Relaxed structures: Fm-3m NaBr(110) on P-4m2 AlInAs2(100) [zincblende (110)]

1 cell of NaBr(110) on 1 of AlInAs2(100), with [1-10] along [010]; the film is strained by +0.1% and −0.6% in the plane and +0.4% along its normal. The learned potential PET-MAD placed the film on the substrate, for up to three pairs of terminations. DFT then relaxed up to 6 Å on each side of the interface, with the rest of the substrate held and the rest of the film rigid, and the same atoms of each slab alone.

The interface (6 Al, 12 As, 9 Br, 6 In and 9 Na atoms), relaxed in r2SCAN+rVV10:
42
Lattice="4.1398 0 0 0 5.8982 0 0 0 56" pbc="T T F"
As 2.068 4.077 7.071
In 4.138 5.458 7.725
As 0.001 1.599 9.317
Al 2.072 2.947 9.252
As 2.074 4.267 11.374
In 0.004 5.884 11.412
As 0 1.601 13.458
Al 2.07 2.949 13.458
In 0 0 15.528
As 2.07 4.297 15.528
As 0 1.601 17.598
Al 2.07 2.949 17.598
In 0 0 19.667
As 2.07 4.297 19.667
As 0 1.601 21.737
Al 2.07 2.949 21.737
In 0 0 23.807
As 2.07 4.297 23.807
As 4.137 1.587 25.895
Al 2.067 2.941 25.86
As 2.065 4.343 27.895
In 4.135 0.04 28.026
Al 2.064 2.798 29.767
As 4.134 1.501 30.185
Br 2.063 3.962 32.082
Na 2.062 0.888 32.304
Na 4.131 3.861 34.215
Br 4.131 0.921 34.356
Br 2.061 3.878 36.336
Na 2.061 0.929 36.406
Br 4.131 0.931 38.468
Na 4.131 3.88 38.468
Na 2.061 0.931 40.557
Br 2.061 3.88 40.557
Br 4.131 0.931 42.647
Na 4.131 3.88 42.647
Na 2.058 0.93 44.705
Br 2.062 3.878 44.756
Br 4.129 0.929 46.794
Na 4.138 3.881 46.921
Na 2.056 0.931 48.735
Br 2.067 3.878 48.961

The strained slab of Fm-3m NaBr(110) alone (9 Br and 9 Na atoms), relaxed in r2SCAN+rVV10:
18
Lattice="4.1398 0 0 0 5.8982 0 0 0 30.24" pbc="T T F"
Br 2.062 3.887 6.717
Na 2.054 0.939 6.94
Na 4.131 3.888 8.756
Br 4.127 0.938 8.883
Br 2.06 3.888 10.923
Na 2.058 0.939 10.969
Br 4.129 0.941 13.029
Na 4.129 3.89 13.029
Na 2.059 0.941 15.119
Br 2.059 3.89 15.119
Br 4.129 0.941 17.209
Na 4.129 3.89 17.209
Na 2.056 0.94 19.266
Br 2.06 3.889 19.318
Br 4.127 0.94 21.355
Na 4.136 3.891 21.483
Na 2.054 0.941 23.297
Br 2.066 3.888 23.523

The interface (6 Al, 12 As, 9 Br, 6 In and 9 Na atoms), relaxed in r2SCAN+rVV10:
42
Lattice="4.1398 0 0 0 5.8982 0 0 0 56" pbc="T T F"
As 4.136 1.471 6.939
Al 2.066 2.555 7.682
In 0.002 0.035 9.17
As 2.07 4.321 9.349
As 0 1.577 11.336
Al 2.07 2.933 11.391
In 0 0 13.434
As 2.07 4.297 13.434
As 0 1.601 15.504
Al 2.07 2.949 15.504
In 0 0 17.574
As 2.07 4.297 17.574
As 0 1.601 19.644
Al 2.07 2.949 19.644
In 0 0 21.714
As 2.07 4.297 21.714
As 0 1.601 23.784
Al 2.07 2.949 23.784
In 0.003 5.897 25.843
As 2.073 4.295 25.852
As 0.005 1.63 27.911
Al 2.075 2.982 27.954
In 0.008 5.674 29.699
As 2.078 4.144 30.092
Br 0.017 0.847 32.336
Na 0.018 3.704 32.37
Na 2.089 0.791 34.381
Br 2.091 3.749 34.438
Br 0.024 0.806 36.491
Na 0.023 3.756 36.503
Na 2.095 0.809 38.589
Br 2.095 3.758 38.589
Br 0.025 0.809 40.678
Na 0.025 3.758 40.678
Na 2.095 0.809 42.768
Br 2.095 3.758 42.768
Na 0.022 3.757 44.826
Br 0.026 0.807 44.877
Br 2.093 3.757 46.915
Na 2.103 0.81 47.042
Na 0.02 3.758 48.856
Br 0.032 0.807 49.083
